Relaxed structures from a DFT study of these cases:
- trichloro(cyclopentadienyl)hafnium adsorbed on bare Ru(0001)
- the reaction HfCpCl3 → Hf(C5H5)Cl2* + Cl* (HfCpCl3 = trichloro(cyclopentadienyl)hafnium) on bare Ru(0001)
- the reaction HfCpCl3 → C5H4Cl3Hf* + H* (by C-H scission; HfCpCl3 = trichloro(cyclopentadienyl)hafnium) on bare Ru(0001)

They can include metastable forms and reference structures, such as a clean host or a free molecule. Learned potentials proposed many of the starting structures, and made any amorphous part.

A slab (C5Cl3H5HfRu64), relaxed in r2SCAN+rVV10 with the first 32 atoms held:
78
Lattice="10.788 0 0 -5.394 9.3427 0 0 0 27.5" pbc="T T F"
Ru 0 1.557 6
Ru 2.697 1.557 6
Ru 5.394 1.557 6
Ru 8.091 1.557 6
Ru -1.348 3.893 6
Ru 1.348 3.893 6
Ru 4.045 3.893 6
Ru 6.743 3.893 6
Ru -2.697 6.228 6
Ru 0 6.228 6
Ru 2.697 6.228 6
Ru 5.394 6.228 6
Ru -4.045 8.564 6
Ru -1.348 8.564 6
Ru 1.348 8.564 6
Ru 4.045 8.564 6
Ru 1.348 0.779 8.126
Ru 4.045 0.779 8.126
Ru 6.743 0.779 8.126
Ru 9.44 0.779 8.126
Ru 0 3.114 8.126
Ru 2.697 3.114 8.126
Ru 5.394 3.114 8.126
Ru 8.091 3.114 8.126
Ru -1.348 5.45 8.126
Ru 1.348 5.45 8.126
Ru 4.045 5.45 8.126
Ru 6.743 5.45 8.126
Ru -2.697 7.786 8.126
Ru 0 7.786 8.126
Ru 2.697 7.786 8.126
Ru 5.394 7.786 8.126
Ru -1.358 3.895 10.221
Ru 4.048 3.897 10.247
Ru -0.002 6.233 10.248
Ru -4.051 8.557 10.221
Ru -1.348 8.565 10.248
Ru 1.348 8.567 10.243
Ru -0.007 1.557 10.286
Ru 2.695 1.574 10.255
Ru 5.392 1.56 10.258
Ru 8.097 1.556 10.262
Ru 1.358 3.887 10.257
Ru 6.735 3.893 10.261
Ru -2.705 6.227 10.273
Ru 2.696 6.23 10.258
Ru 5.387 6.227 10.261
Ru 4.046 8.574 10.261
Ru 1.346 0.733 12.343
Ru 4.067 0.762 12.304
Ru 6.747 0.776 12.297
Ru 9.421 0.773 12.343
Ru -0.045 3.144 12.348
Ru 5.423 3.124 12.297
Ru 8.057 3.102 12.297
Ru 6.719 5.441 12.301
Ru -1.371 5.452 12.293
Ru 1.341 5.485 12.306
Ru 4.066 5.475 12.296
Ru -2.71 7.772 12.295
Ru 0.028 7.807 12.287
Ru 2.694 7.798 12.298
Ru 5.365 7.767 12.296
Ru 2.731 3.138 12.38
Cl 2.684 0.045 14.354
Cl 0.034 4.631 14.355
Hf 0.842 2.039 14.625
H 8.849 0.44 14.942
Cl 2.968 3.271 14.87
C 9.608 0.874 15.584
H 8.877 2.954 15.868
H 5.643 8.535 15.855
C -0.036 0.209 16.083
C -1.176 2.194 16.09
C 0.671 1.116 16.915
C -0.034 2.344 16.919
H 1.596 0.912 17.434
H 0.258 3.243 17.441

A slab (C5Cl3H5HfRu64), relaxed in r2SCAN+rVV10 with the first 32 atoms held:
78
Lattice="10.788 0 0 -5.394 9.3427 0 0 0 27.5" pbc="T T F"
Ru 0 1.557 6
Ru 2.697 1.557 6
Ru 5.394 1.557 6
Ru 8.091 1.557 6
Ru -1.348 3.893 6
Ru 1.348 3.893 6
Ru 4.045 3.893 6
Ru 6.743 3.893 6
Ru -2.697 6.228 6
Ru 0 6.228 6
Ru 2.697 6.228 6
Ru 5.394 6.228 6
Ru -4.045 8.564 6
Ru -1.348 8.564 6
Ru 1.348 8.564 6
Ru 4.045 8.564 6
Ru 1.348 0.779 8.126
Ru 4.045 0.779 8.126
Ru 6.743 0.779 8.126
Ru 9.44 0.779 8.126
Ru 0 3.114 8.126
Ru 2.697 3.114 8.126
Ru 5.394 3.114 8.126
Ru 8.091 3.114 8.126
Ru -1.348 5.45 8.126
Ru 1.348 5.45 8.126
Ru 4.045 5.45 8.126
Ru 6.743 5.45 8.126
Ru -2.697 7.786 8.126
Ru 0 7.786 8.126
Ru 2.697 7.786 8.126
Ru 5.394 7.786 8.126
Ru 2.695 1.553 10.245
Ru 8.093 1.556 10.248
Ru -0.008 6.229 10.21
Ru 2.697 6.23 10.234
Ru 5.398 6.231 10.247
Ru -0.002 1.56 10.256
Ru 5.393 1.559 10.254
Ru -1.35 3.895 10.257
Ru 1.35 3.896 10.265
Ru 4.041 3.898 10.264
Ru 6.741 3.888 10.265
Ru -2.706 6.228 10.261
Ru -4.051 8.568 10.27
Ru -1.348 8.573 10.264
Ru 1.351 8.565 10.256
Ru 4.042 8.569 10.259
Ru 1.344 0.739 12.299
Ru 4.047 0.748 12.297
Ru 6.749 0.779 12.305
Ru 9.429 0.75 12.3
Ru -0.024 3.11 12.34
Ru 2.73 3.076 12.342
Ru 5.424 3.102 12.293
Ru 8.068 3.122 12.296
Ru -1.36 5.47 12.293
Ru 1.312 5.509 12.29
Ru 4.056 5.47 12.334
Ru 6.769 5.451 12.295
Ru -2.697 7.784 12.3
Ru 0.004 7.778 12.304
Ru 2.672 7.802 12.3
Ru 5.408 7.804 12.294
Cl 3.022 2.616 14.734
Cl -0.142 3.005 14.743
Cl 4.185 5.585 14.74
Hf 1.717 4.814 14.771
H 0.076 7.633 14.922
C 0.493 6.897 15.598
H -1.187 5.468 15.87
H 2.56 7.647 15.923
C -0.182 5.772 16.12
C 1.794 6.92 16.147
C 0.694 5.113 17.021
C 1.915 5.822 17.038
H 0.471 4.214 17.575
H 2.795 5.563 17.607

A slab (C5Cl3H5HfRu64), relaxed in r2SCAN+rVV10 with the first 32 atoms held:
78
Lattice="10.788 0 0 -5.394 9.3427 0 0 0 27.5" pbc="T T F"
Ru 0 1.557 6
Ru 2.697 1.557 6
Ru 5.394 1.557 6
Ru 8.091 1.557 6
Ru -1.348 3.893 6
Ru 1.348 3.893 6
Ru 4.045 3.893 6
Ru 6.743 3.893 6
Ru -2.697 6.228 6
Ru 0 6.228 6
Ru 2.697 6.228 6
Ru 5.394 6.228 6
Ru -4.045 8.564 6
Ru -1.348 8.564 6
Ru 1.348 8.564 6
Ru 4.045 8.564 6
Ru 1.348 0.779 8.126
Ru 4.045 0.779 8.126
Ru 6.743 0.779 8.126
Ru 9.44 0.779 8.126
Ru 0 3.114 8.126
Ru 2.697 3.114 8.126
Ru 5.394 3.114 8.126
Ru 8.091 3.114 8.126
Ru -1.348 5.45 8.126
Ru 1.348 5.45 8.126
Ru 4.045 5.45 8.126
Ru 6.743 5.45 8.126
Ru -2.697 7.786 8.126
Ru 0 7.786 8.126
Ru 2.697 7.786 8.126
Ru 5.394 7.786 8.126
Ru -1.358 3.895 10.222
Ru 4.048 3.897 10.247
Ru -0.002 6.233 10.248
Ru -4.051 8.557 10.221
Ru -1.348 8.565 10.247
Ru 1.347 8.567 10.243
Ru -0.007 1.557 10.286
Ru 2.695 1.574 10.255
Ru 5.392 1.56 10.257
Ru 8.098 1.556 10.262
Ru 1.359 3.887 10.258
Ru 6.735 3.892 10.261
Ru -2.705 6.227 10.273
Ru 2.696 6.229 10.258
Ru 5.387 6.226 10.261
Ru 4.047 8.573 10.261
Ru 1.347 0.732 12.344
Ru 4.068 0.762 12.305
Ru 6.748 0.776 12.297
Ru 9.423 0.771 12.343
Ru -0.044 3.145 12.349
Ru 5.423 3.125 12.297
Ru 8.057 3.104 12.297
Ru 6.719 5.44 12.301
Ru -1.372 5.451 12.293
Ru 1.342 5.485 12.306
Ru 4.065 5.474 12.296
Ru -2.71 7.772 12.296
Ru 0.03 7.808 12.287
Ru 2.693 7.797 12.298
Ru 5.365 7.766 12.295
Ru 2.73 3.138 12.379
Cl 2.681 0.044 14.355
Cl 0.031 4.638 14.351
Hf 0.841 2.039 14.624
H 8.918 0.332 14.942
Cl 2.967 3.27 14.87
C 9.638 0.824 15.586
H 8.812 2.88 15.766
C -1.215 2.162 16.037
H 5.735 8.561 15.964
C 0.009 0.231 16.139
C 0.656 1.2 16.948
C -0.101 2.395 16.884
H 0.138 3.326 17.375
H 1.573 1.058 17.5

A slab (C5Cl3H5HfRu64), relaxed in r2SCAN+rVV10 with the first 32 atoms held:
78
Lattice="10.788 0 0 -5.394 9.3427 0 0 0 27.5" pbc="T T F"
Ru 0 1.557 6
Ru 2.697 1.557 6
Ru 5.394 1.557 6
Ru 8.091 1.557 6
Ru -1.348 3.893 6
Ru 1.348 3.893 6
Ru 4.045 3.893 6
Ru 6.743 3.893 6
Ru -2.697 6.228 6
Ru 0 6.228 6
Ru 2.697 6.228 6
Ru 5.394 6.228 6
Ru -4.045 8.564 6
Ru -1.348 8.564 6
Ru 1.348 8.564 6
Ru 4.045 8.564 6
Ru 1.348 0.779 8.126
Ru 4.045 0.779 8.126
Ru 6.743 0.779 8.126
Ru 9.44 0.779 8.126
Ru 0 3.114 8.126
Ru 2.697 3.114 8.126
Ru 5.394 3.114 8.126
Ru 8.091 3.114 8.126
Ru -1.348 5.45 8.126
Ru 1.348 5.45 8.126
Ru 4.045 5.45 8.126
Ru 6.743 5.45 8.126
Ru -2.697 7.786 8.126
Ru 0 7.786 8.126
Ru 2.697 7.786 8.126
Ru 5.394 7.786 8.126
Ru 1.338 3.898 10.205
Ru 2.692 6.227 10.247
Ru -1.35 8.556 10.205
Ru 1.342 8.564 10.247
Ru 4.05 8.569 10.248
Ru -0.001 1.561 10.27
Ru 2.7 1.561 10.293
Ru 5.387 1.568 10.255
Ru 8.089 1.554 10.259
Ru -1.36 3.891 10.257
Ru 4.049 3.886 10.256
Ru 6.743 3.895 10.259
Ru -2.706 6.222 10.256
Ru 0.004 6.234 10.259
Ru 5.386 6.232 10.257
Ru -4.045 8.566 10.269
Ru 6.767 0.79 12.292
Ru 9.4 0.778 12.296
Ru -0.025 3.135 12.308
Ru 5.393 3.119 12.327
Ru 8.082 3.111 12.299
Ru -1.379 5.435 12.279
Ru 6.732 5.45 12.297
Ru 1.355 5.462 12.299
Ru 4.064 5.47 12.293
Ru -2.696 7.757 12.305
Ru 0.008 7.79 12.302
Ru 2.707 7.796 12.289
Ru 5.371 7.758 12.294
Ru 1.287 0.747 12.368
Ru 4.11 0.759 12.362
Ru 2.708 3.188 12.364
Cl -1.426 8.595 14.349
Cl 1.338 3.809 14.357
Hf 3.14 1.815 14.63
Cl 1.009 0.581 14.855
H 5.898 3.453 14.968
C 5.153 2.992 15.606
H 5.922 0.919 15.835
H 3.696 4.64 15.93
C 5.175 1.66 16.079
C 4 3.623 16.127
C 4.042 1.47 16.912
C 3.315 2.685 16.942
H 3.769 0.554 17.414
H 2.391 2.86 17.474

A slab (C5Cl3H5HfRu64), relaxed in r2SCAN+rVV10 with the first 32 atoms held:
78
Lattice="10.788 0 0 -5.394 9.3427 0 0 0 27.5" pbc="T T F"
Ru 0 1.557 6
Ru 2.697 1.557 6
Ru 5.394 1.557 6
Ru 8.091 1.557 6
Ru -1.348 3.893 6
Ru 1.348 3.893 6
Ru 4.045 3.893 6
Ru 6.743 3.893 6
Ru -2.697 6.228 6
Ru 0 6.228 6
Ru 2.697 6.228 6
Ru 5.394 6.228 6
Ru -4.045 8.564 6
Ru -1.348 8.564 6
Ru 1.348 8.564 6
Ru 4.045 8.564 6
Ru 1.348 0.779 8.126
Ru 4.045 0.779 8.126
Ru 6.743 0.779 8.126
Ru 9.44 0.779 8.126
Ru 0 3.114 8.126
Ru 2.697 3.114 8.126
Ru 5.394 3.114 8.126
Ru 8.091 3.114 8.126
Ru -1.348 5.45 8.126
Ru 1.348 5.45 8.126
Ru 4.045 5.45 8.126
Ru 6.743 5.45 8.126
Ru -2.697 7.786 8.126
Ru 0 7.786 8.126
Ru 2.697 7.786 8.126
Ru 5.394 7.786 8.126
Ru 2.7 1.566 10.221
Ru 8.085 1.563 10.222
Ru -0.002 6.228 10.243
Ru 5.392 6.225 10.247
Ru -1.349 8.563 10.248
Ru 1.344 8.563 10.247
Ru -0.003 1.563 10.286
Ru 5.392 1.565 10.273
Ru -1.345 3.888 10.261
Ru 1.341 3.888 10.261
Ru 4.043 3.9 10.261
Ru 6.739 3.9 10.261
Ru -2.701 6.228 10.258
Ru 2.695 6.229 10.259
Ru -4.061 8.557 10.256
Ru 4.055 8.559 10.257
Ru 1.386 0.804 12.344
Ru 4.05 0.797 12.296
Ru 6.728 0.799 12.292
Ru 9.391 0.802 12.349
Ru -0.004 3.133 12.343
Ru 2.699 3.149 12.296
Ru 5.39 3.14 12.301
Ru 8.084 3.15 12.295
Ru -1.344 5.447 12.297
Ru 1.335 5.447 12.299
Ru 4.035 5.42 12.296
Ru 6.748 5.42 12.297
Ru -0.003 7.75 12.287
Ru -2.671 7.775 12.304
Ru 2.664 7.774 12.306
Ru 5.391 7.746 12.379
Cl -2.733 9.33 14.348
Cl 2.76 9.336 14.36
Hf 0.005 0.584 14.626
Cl 5.403 7.47 14.869
H -0.088 3.784 14.952
C -0.036 2.913 15.594
H 2.153 2.575 15.786
C 1.147 2.284 16.049
H 8.609 2.448 15.961
C -1.14 2.217 16.139
C -0.64 1.163 16.948
C 0.775 1.204 16.891
H 1.452 0.522 17.383
H 9.555 0.443 17.492

A slab (C5Cl3H5HfRu64), relaxed in r2SCAN+rVV10 with the first 32 atoms held:
78
Lattice="10.788 0 0 -5.394 9.3427 0 0 0 27.5" pbc="T T F"
Ru 0 1.557 6
Ru 2.697 1.557 6
Ru 5.394 1.557 6
Ru 8.091 1.557 6
Ru -1.348 3.893 6
Ru 1.348 3.893 6
Ru 4.045 3.893 6
Ru 6.743 3.893 6
Ru -2.697 6.228 6
Ru 0 6.228 6
Ru 2.697 6.228 6
Ru 5.394 6.228 6
Ru -4.045 8.564 6
Ru -1.348 8.564 6
Ru 1.348 8.564 6
Ru 4.045 8.564 6
Ru 1.348 0.779 8.126
Ru 4.045 0.779 8.126
Ru 6.743 0.779 8.126
Ru 9.44 0.779 8.126
Ru 0 3.114 8.126
Ru 2.697 3.114 8.126
Ru 5.394 3.114 8.126
Ru 8.091 3.114 8.126
Ru -1.348 5.45 8.126
Ru 1.348 5.45 8.126
Ru 4.045 5.45 8.126
Ru 6.743 5.45 8.126
Ru -2.697 7.786 8.126
Ru 0 7.786 8.126
Ru 2.697 7.786 8.126
Ru 5.394 7.786 8.126
Ru -0.006 1.561 10.244
Ru 5.396 1.563 10.247
Ru -2.703 6.224 10.211
Ru 2.695 6.234 10.248
Ru -1.349 8.569 10.234
Ru 2.696 1.555 10.265
Ru 8.09 1.555 10.27
Ru -1.344 3.892 10.265
Ru 1.348 3.895 10.254
Ru 4.037 3.898 10.264
Ru 6.737 3.889 10.262
Ru 0 6.233 10.256
Ru 5.393 6.23 10.256
Ru -4.044 8.568 10.264
Ru 1.35 8.563 10.259
Ru 4.045 8.564 10.255
Ru 1.327 0.832 12.342
Ru 4.064 0.784 12.333
Ru 6.762 0.787 12.294
Ru 9.4 0.799 12.298
Ru -0.03 3.137 12.297
Ru 5.405 3.143 12.295
Ru 8.086 3.12 12.302
Ru 2.698 3.151 12.294
Ru 4.038 5.433 12.296
Ru 6.751 5.436 12.293
Ru -1.357 5.464 12.304
Ru 1.347 5.462 12.304
Ru -2.667 7.732 12.288
Ru -0.002 7.76 12.299
Ru 2.663 7.797 12.3
Ru 5.375 7.773 12.34
Cl 4.226 0.852 14.737
Cl 1.074 1.311 14.733
Cl 5.237 7.711 14.745
Hf -3.06 8.428 14.772
H -1.449 5.594 14.943
C -1.87 6.332 15.614
H 6.84 5.601 15.909
H -0.181 7.745 15.911
C -3.178 6.32 16.144
C -1.193 7.451 16.144
C -3.301 7.418 17.034
C -2.074 8.118 17.035
H -4.188 7.685 17.591
H -1.852 9.015 17.593

A slab (C5Cl3H5HfRu64), relaxed in r2SCAN+rVV10 with the first 32 atoms held:
78
Lattice="10.788 0 0 -5.394 9.3427 0 0 0 27.5" pbc="T T F"
Ru 0 1.557 6
Ru 2.697 1.557 6
Ru 5.394 1.557 6
Ru 8.091 1.557 6
Ru -1.348 3.893 6
Ru 1.348 3.893 6
Ru 4.045 3.893 6
Ru 6.743 3.893 6
Ru -2.697 6.228 6
Ru 0 6.228 6
Ru 2.697 6.228 6
Ru 5.394 6.228 6
Ru -4.045 8.564 6
Ru -1.348 8.564 6
Ru 1.348 8.564 6
Ru 4.045 8.564 6
Ru 1.348 0.779 8.126
Ru 4.045 0.779 8.126
Ru 6.743 0.779 8.126
Ru 9.44 0.779 8.126
Ru 0 3.114 8.126
Ru 2.697 3.114 8.126
Ru 5.394 3.114 8.126
Ru 8.091 3.114 8.126
Ru -1.348 5.45 8.126
Ru 1.348 5.45 8.126
Ru 4.045 5.45 8.126
Ru 6.743 5.45 8.126
Ru -2.697 7.786 8.126
Ru 0 7.786 8.126
Ru 2.697 7.786 8.126
Ru 5.394 7.786 8.126
Ru 2.697 1.572 10.239
Ru 8.086 1.566 10.24
Ru -1.35 3.895 10.232
Ru 0 6.231 10.248
Ru 2.685 6.229 10.248
Ru -1.351 8.569 10.239
Ru 4.042 8.557 10.232
Ru 0.002 1.568 10.28
Ru 5.39 1.566 10.258
Ru 1.351 3.874 10.267
Ru 4.046 3.894 10.26
Ru 6.731 3.897 10.263
Ru -2.699 6.223 10.251
Ru 5.393 6.223 10.256
Ru -4.051 8.563 10.251
Ru 1.35 8.559 10.25
Ru 9.375 0.741 12.308
Ru 4.055 0.793 12.309
Ru 6.713 0.802 12.273
Ru 5.386 3.131 12.3
Ru 8.081 3.135 12.321
Ru 2.713 3.156 12.309
Ru 4.042 5.422 12.291
Ru 6.728 5.448 12.286
Ru -1.352 5.465 12.281
Ru 1.359 5.455 12.311
Ru -2.682 7.775 12.3
Ru 0.013 7.784 12.301
Ru 5.406 7.766 12.306
Ru 1.389 0.766 12.361
Ru -0.012 3.167 12.366
Ru 2.719 7.832 12.419
H 1.354 7.014 13.404
C 3.598 8.783 14.142
Cl -2.726 9.281 14.293
H 5.364 7.353 14.431
Cl -1.338 3.478 14.489
Hf 0.014 1.315 14.628
C 4.761 8.203 14.792
H 7.595 0.99 14.967
C 8.465 0.362 15.117
C 4.907 8.733 16.088
Cl 1.375 2.381 16.25
C 9.251 0.335 16.285
H 5.661 8.461 16.813
H 9.084 0.915 17.182

A slab (C5Cl3H5HfRu64), relaxed in r2SCAN+rVV10 with the first 32 atoms held:
78
Lattice="10.788 0 0 -5.394 9.3427 0 0 0 27.5" pbc="T T F"
Ru 0 1.557 6
Ru 2.697 1.557 6
Ru 5.394 1.557 6
Ru 8.091 1.557 6
Ru -1.348 3.893 6
Ru 1.349 3.893 6
Ru 4.046 3.893 6
Ru 6.743 3.893 6
Ru -2.697 6.229 6
Ru 0 6.229 6
Ru 2.697 6.229 6
Ru 5.394 6.229 6
Ru -4.045 8.564 6
Ru -1.348 8.564 6
Ru 1.349 8.564 6
Ru 4.046 8.564 6
Ru 1.349 0.779 8.126
Ru 4.045 0.779 8.126
Ru 6.743 0.779 8.126
Ru 9.44 0.779 8.126
Ru 0 3.114 8.126
Ru 2.697 3.114 8.126
Ru 5.394 3.114 8.126
Ru 8.091 3.114 8.126
Ru -1.348 5.45 8.126
Ru 1.349 5.45 8.126
Ru 4.046 5.45 8.126
Ru 6.743 5.45 8.126
Ru -2.697 7.786 8.126
Ru 0 7.786 8.126
Ru 2.697 7.786 8.126
Ru 5.394 7.786 8.126
Ru 2.695 1.55 10.247
Ru 0 1.559 10.25
Ru 5.382 1.557 10.246
Ru 1.341 3.884 10.248
Ru -0.001 6.229 10.25
Ru 2.685 6.211 10.206
Ru 4.051 8.572 10.229
Ru 8.093 1.552 10.26
Ru -1.359 3.903 10.257
Ru 4.048 3.893 10.272
Ru 6.735 3.895 10.256
Ru -2.697 6.237 10.255
Ru 5.389 6.224 10.257
Ru -4.042 8.566 10.257
Ru -1.351 8.566 10.256
Ru 1.339 8.573 10.251
Ru 2.733 7.745 12.249
Ru 4.023 0.783 12.287
Ru 6.713 0.854 12.341
Ru 2.714 3.12 12.288
Ru 5.362 3.138 12.289
Ru 8.09 3.166 12.286
Ru 1.364 5.447 12.28
Ru -1.373 5.484 12.287
Ru 4.031 5.464 12.299
Ru 6.741 5.459 12.301
Ru 5.41 7.749 12.294
Ru -2.698 7.777 12.294
Ru 9.426 0.746 12.382
Ru 1.342 0.766 12.419
Ru -0.03 3.132 12.377
Ru -0.004 7.772 12.374
C -0.782 2.516 14.423
C 0.553 0.567 14.503
C 9.923 1.031 14.466
C 1.416 1.703 14.514
C 0.591 2.919 14.488
Hf 2.444 8.626 14.573
Cl 6.598 1.427 14.77
H -1.595 3.135 14.788
H 2.424 1.692 14.912
H 0.928 3.859 14.908
Cl 0.263 7.497 14.88
H -4.575 8.951 14.931
H 9.348 0.699 15.364
Cl 3.762 7.421 16.114
